Relaxed structures: P63mc ZnO(10-10) on Pna21 CdP2(100)

5 cells of ZnO(10-10) on 3 of CdP2(100), with [0001] along [001]; the film is strained by +0.3% and −0.6% in the plane and +0.2% along its normal. The learned potential PET-MAD placed the film on the substrate, for up to three pairs of terminations. DFT then relaxed up to 6 Å on each side of the interface, with the rest of the substrate held and the rest of the film rigid, and the same atoms of each slab alone.

The interface (24 Cd, 80 O, 48 P and 80 Zn atoms), relaxed in r2SCAN+rVV10:
232
Lattice="5.1701 0 0 0 16.2071 0 0 0 53.76" pbc="T T F"
P 4.522 2.498 6.835
P 4.522 7.901 6.835
P 4.522 13.303 6.835
Cd 2.795 0.645 7.12
Cd 2.795 6.047 7.12
Cd 2.795 11.449 7.12
P 3.411 3.843 8.127
P 3.411 9.245 8.127
P 3.411 14.647 8.127
P 0.71 1.497 8.279
P 0.71 6.899 8.279
P 0.71 12.302 8.279
P 1.788 3.017 9.386
P 1.788 8.42 9.386
P 1.788 13.822 9.386
Cd 0.014 4.845 9.726
Cd 0.014 10.248 9.726
Cd 0.014 15.65 9.726
Cd 2.588 2.16 11.619
Cd 2.588 7.562 11.619
Cd 2.588 12.965 11.619
P 4.375 0.318 11.954
P 4.375 5.72 11.954
P 4.375 11.122 11.954
P 3.357 4.176 13.078
P 3.357 9.579 13.078
P 3.357 14.981 13.078
P 0.772 1.226 13.202
P 0.772 6.628 13.202
P 0.772 12.031 13.202
P 1.79 5.085 14.326
P 1.79 10.487 14.326
P 1.79 15.89 14.326
Cd 0.003 3.242 14.661
Cd 0.003 8.645 14.661
Cd 0.003 14.047 14.661
Cd 2.588 0.541 16.579
Cd 2.588 5.944 16.579
Cd 2.588 11.346 16.579
P 4.375 2.384 16.914
P 4.375 7.786 16.914
P 4.375 13.188 16.914
P 3.357 3.927 18.037
P 3.357 9.33 18.037
P 3.357 14.732 18.037
P 0.772 1.475 18.162
P 0.772 6.877 18.162
P 0.772 12.28 18.162
P 1.79 3.019 19.285
P 1.79 8.421 19.285
P 1.79 13.823 19.285
Cd 0.003 4.861 19.62
Cd 0.003 10.264 19.62
Cd 0.003 15.666 19.62
Cd 2.603 2.11 21.48
Cd 2.563 7.516 21.549
Cd 2.547 12.995 21.574
P 4.399 0.31 21.843
P 4.384 5.702 21.867
P 4.347 11.158 21.877
P 3.328 4.121 22.894
P 3.278 9.605 22.956
P 3.337 15.046 23.015
P 0.77 1.266 23.074
P 0.787 6.554 23.175
P 0.741 12.051 23.163
P 1.807 4.954 24.203
P 1.738 10.48 24.27
P 1.895 16.091 24.32
Cd 5.101 8.614 24.461
Cd 0.077 14.159 24.467
Cd 5.043 3.179 24.579
Zn 2.608 1.296 26.288
Zn 2.602 11.11 26.341
O 4.535 1.474 26.364
Zn 2.588 4.659 26.407
O 4.514 4.528 26.474
O 4.54 7.889 26.489
O 4.496 11.086 26.517
O 4.51 14.362 26.536
Zn 2.609 14.391 26.727
Zn 2.67 7.869 26.817
O 1.975 2.947 27.245
Zn 5.137 6.173 27.272
O 1.936 12.712 27.329
Zn 5.13 16.082 27.307
O 1.936 6.228 27.421
O 1.948 9.511 27.423
Zn 5.148 9.55 27.43
Zn 5.121 12.667 27.366
Zn 5.167 2.965 27.457
O 1.928 16.019 27.451
Zn 2.557 2.977 29.151
O 4.541 6.227 29.195
Zn 2.558 12.713 29.233
O 4.537 15.981 29.212
O 4.522 2.99 29.284
Zn 2.574 6.199 29.298
Zn 2.566 9.5 29.301
O 4.529 9.467 29.297
O 4.524 12.734 29.256
Zn 2.571 15.992 29.304
O 1.944 1.41 30.173
Zn 5.145 1.367 30.183
O 1.946 4.571 30.155
Zn 5.14 4.624 30.169
O 1.95 7.845 30.169
Zn 5.144 7.826 30.166
O 1.933 11.12 30.175
Zn 5.129 11.114 30.176
O 1.947 14.339 30.161
Zn 5.138 14.363 30.157
Zn 2.553 1.373 32.038
O 4.531 1.376 32.037
Zn 2.553 4.614 32.038
O 4.531 4.618 32.037
Zn 2.553 7.856 32.038
O 4.531 7.859 32.037
Zn 2.553 11.097 32.038
O 4.531 11.1 32.037
Zn 2.553 14.338 32.038
O 4.531 14.342 32.037
O 1.945 2.996 32.971
Zn 5.138 2.995 32.971
O 1.945 6.237 32.971
Zn 5.138 6.236 32.971
O 1.945 9.479 32.971
Zn 5.138 9.478 32.971
O 1.945 12.72 32.971
Zn 5.138 12.719 32.971
O 1.945 15.962 32.971
Zn 5.138 15.96 32.971
Zn 2.553 2.993 34.841
O 4.531 2.997 34.841
Zn 2.553 6.235 34.841
O 4.531 6.238 34.841
Zn 2.553 9.476 34.841
O 4.531 9.48 34.841
Zn 2.553 12.718 34.841
O 4.531 12.721 34.841
Zn 2.553 15.959 34.841
O 4.531 15.963 34.841
O 1.945 1.375 35.775
Zn 5.138 1.374 35.774
O 1.945 4.617 35.775
Zn 5.138 4.615 35.774
O 1.945 7.858 35.775
Zn 5.138 7.857 35.774
O 1.945 11.1 35.775
Zn 5.138 11.098 35.774
O 1.945 14.341 35.775
Zn 5.138 14.34 35.774
Zn 2.553 1.373 37.645
O 4.531 1.376 37.644
Zn 2.553 4.614 37.645
O 4.531 4.618 37.644
Zn 2.553 7.856 37.645
O 4.531 7.859 37.644
Zn 2.553 11.097 37.645
O 4.531 11.1 37.644
Zn 2.553 14.338 37.645
O 4.531 14.342 37.644
O 1.945 2.996 38.578
Zn 5.138 2.995 38.578
O 1.945 6.237 38.578
Zn 5.138 6.236 38.578
O 1.945 9.479 38.578
Zn 5.138 9.478 38.578
O 1.945 12.72 38.578
Zn 5.138 12.719 38.578
O 1.945 15.962 38.578
Zn 5.138 15.96 38.578
Zn 2.553 2.993 40.448
O 4.531 2.997 40.448
Zn 2.553 6.235 40.448
O 4.531 6.238 40.448
Zn 2.553 9.476 40.448
O 4.531 9.48 40.448
Zn 2.553 12.718 40.448
O 4.531 12.721 40.448
Zn 2.553 15.959 40.448
O 4.531 15.963 40.448
O 1.945 1.375 41.382
Zn 5.138 1.374 41.381
O 1.945 4.617 41.382
Zn 5.138 4.615 41.381
O 1.945 7.858 41.382
Zn 5.138 7.857 41.381
O 1.945 11.1 41.382
Zn 5.138 11.098 41.381
O 1.945 14.341 41.382
Zn 5.138 14.34 41.381
O 4.513 1.378 43.24
O 4.513 4.62 43.24
O 4.513 7.861 43.24
O 4.513 11.103 43.24
O 4.513 14.344 43.24
Zn 2.534 1.375 43.271
Zn 2.534 4.617 43.271
Zn 2.534 7.858 43.271
Zn 2.534 11.1 43.271
Zn 2.534 14.341 43.271
Zn 5.15 2.999 44.116
Zn 5.15 6.24 44.116
Zn 5.15 9.481 44.116
Zn 5.15 12.723 44.116
Zn 5.15 15.964 44.116
O 1.94 2.997 44.19
O 1.94 6.239 44.19
O 1.94 9.48 44.19
O 1.94 12.721 44.19
O 1.94 15.963 44.19
O 4.515 3.002 46.021
O 4.515 6.243 46.021
O 4.515 9.485 46.021
O 4.515 12.726 46.021
O 4.515 15.968 46.021
Zn 2.552 3 46.146
Zn 2.552 6.242 46.146
Zn 2.552 9.483 46.146
Zn 2.552 12.724 46.146
Zn 2.552 15.966 46.146
Zn 0.146 1.381 46.63
Zn 0.146 4.623 46.63
Zn 0.146 7.864 46.63
Zn 0.146 11.105 46.63
Zn 0.146 14.347 46.63
O 1.958 1.379 46.954
O 1.958 4.621 46.954
O 1.958 7.862 46.954
O 1.958 11.104 46.954
O 1.958 14.345 46.954

The strained slab of P63mc ZnO(10-10) alone (80 O and 80 Zn atoms), relaxed in r2SCAN+rVV10:
160
Lattice="5.1701 0 0 0 16.2071 0 0 0 33.6" pbc="T T F"
O 4.514 1.369 6.557
O 4.514 4.61 6.556
O 4.514 7.852 6.556
O 4.514 11.093 6.557
O 4.513 14.334 6.557
Zn 2.702 1.367 6.879
Zn 2.702 4.609 6.879
Zn 2.702 7.851 6.879
Zn 2.702 11.092 6.879
Zn 2.701 14.333 6.879
Zn 5.107 2.989 7.362
Zn 5.107 6.23 7.362
Zn 5.106 9.471 7.362
Zn 5.107 12.713 7.362
Zn 5.107 15.954 7.362
O 1.9 2.989 7.488
O 1.9 6.23 7.488
O 1.9 9.473 7.488
O 1.9 12.714 7.488
O 1.901 15.954 7.488
O 4.495 2.985 9.319
O 4.495 6.226 9.319
O 4.495 9.468 9.319
O 4.495 12.709 9.319
O 4.495 15.95 9.318
Zn 2.534 2.985 9.393
Zn 2.534 6.226 9.393
Zn 2.533 9.468 9.393
Zn 2.534 12.709 9.393
Zn 2.534 15.95 9.393
Zn 5.087 1.363 10.238
Zn 5.087 4.605 10.238
Zn 5.087 7.846 10.238
Zn 5.087 11.088 10.239
Zn 5.087 14.329 10.238
O 1.899 1.365 10.269
O 1.899 4.606 10.269
O 1.899 7.847 10.269
O 1.898 11.089 10.27
O 1.898 14.33 10.27
Zn 2.521 1.359 12.127
O 4.499 1.362 12.127
Zn 2.521 4.6 12.127
O 4.499 4.604 12.127
Zn 2.521 7.841 12.127
O 4.499 7.845 12.127
Zn 2.521 11.083 12.127
O 4.499 11.086 12.127
Zn 2.521 14.324 12.127
O 4.499 14.328 12.127
O 1.913 2.982 13.061
Zn 5.106 2.98 13.061
O 1.913 6.223 13.061
Zn 5.106 6.222 13.061
O 1.913 9.465 13.061
Zn 5.106 9.463 13.061
O 1.913 12.706 13.061
Zn 5.106 12.705 13.061
O 1.913 15.947 13.061
Zn 5.106 15.946 13.061
Zn 2.521 2.979 14.931
O 4.499 2.983 14.931
Zn 2.521 6.221 14.931
O 4.499 6.224 14.931
Zn 2.521 9.462 14.931
O 4.499 9.466 14.931
Zn 2.521 12.704 14.931
O 4.499 12.707 14.931
Zn 2.521 15.945 14.931
O 4.499 15.948 14.931
O 1.913 1.361 15.865
Zn 5.106 1.36 15.864
O 1.913 4.603 15.865
Zn 5.106 4.601 15.864
O 1.913 7.844 15.865
Zn 5.106 7.843 15.864
O 1.913 11.085 15.865
Zn 5.106 11.084 15.864
O 1.913 14.327 15.865
Zn 5.106 14.325 15.864
Zn 2.521 1.359 17.735
O 4.499 1.362 17.734
Zn 2.521 4.6 17.735
O 4.499 4.604 17.734
Zn 2.521 7.841 17.735
O 4.499 7.845 17.734
Zn 2.521 11.083 17.735
O 4.499 11.086 17.734
Zn 2.521 14.324 17.735
O 4.499 14.328 17.734
O 1.913 2.982 18.668
Zn 5.106 2.98 18.668
O 1.913 6.223 18.668
Zn 5.106 6.222 18.668
O 1.913 9.465 18.668
Zn 5.106 9.463 18.668
O 1.913 12.706 18.668
Zn 5.106 12.705 18.668
O 1.913 15.947 18.668
Zn 5.106 15.946 18.668
Zn 2.521 2.979 20.538
O 4.499 2.983 20.538
Zn 2.521 6.221 20.538
O 4.499 6.224 20.538
Zn 2.521 9.462 20.538
O 4.499 9.466 20.538
Zn 2.521 12.704 20.538
O 4.499 12.707 20.538
Zn 2.521 15.945 20.538
O 4.499 15.948 20.538
O 1.913 1.361 21.472
Zn 5.106 1.36 21.471
O 1.913 4.603 21.472
Zn 5.106 4.601 21.471
O 1.913 7.844 21.472
Zn 5.106 7.843 21.471
O 1.913 11.085 21.472
Zn 5.106 11.084 21.471
O 1.913 14.327 21.472
Zn 5.106 14.325 21.471
O 4.481 1.364 23.33
O 4.481 4.606 23.33
O 4.481 7.847 23.33
O 4.481 11.088 23.33
O 4.481 14.33 23.33
Zn 2.502 1.361 23.361
Zn 2.502 4.603 23.361
Zn 2.502 7.844 23.361
Zn 2.502 11.085 23.361
Zn 2.502 14.327 23.361
Zn 5.118 2.984 24.206
Zn 5.118 6.226 24.206
Zn 5.118 9.467 24.206
Zn 5.118 12.709 24.206
Zn 5.118 15.95 24.206
O 1.908 2.983 24.28
O 1.908 6.224 24.28
O 1.908 9.466 24.28
O 1.908 12.707 24.28
O 1.908 15.949 24.28
O 4.483 2.988 26.111
O 4.483 6.229 26.111
O 4.483 9.471 26.111
O 4.483 12.712 26.111
O 4.483 15.953 26.111
Zn 2.52 2.986 26.236
Zn 2.52 6.227 26.236
Zn 2.52 9.469 26.236
Zn 2.52 12.71 26.236
Zn 2.52 15.951 26.236
Zn 0.114 1.367 26.72
Zn 0.114 4.608 26.72
Zn 0.114 7.85 26.72
Zn 0.114 11.091 26.72
Zn 0.114 14.333 26.72
O 1.926 1.365 27.044
O 1.926 4.607 27.044
O 1.926 7.848 27.044
O 1.926 11.089 27.044
O 1.926 14.331 27.044
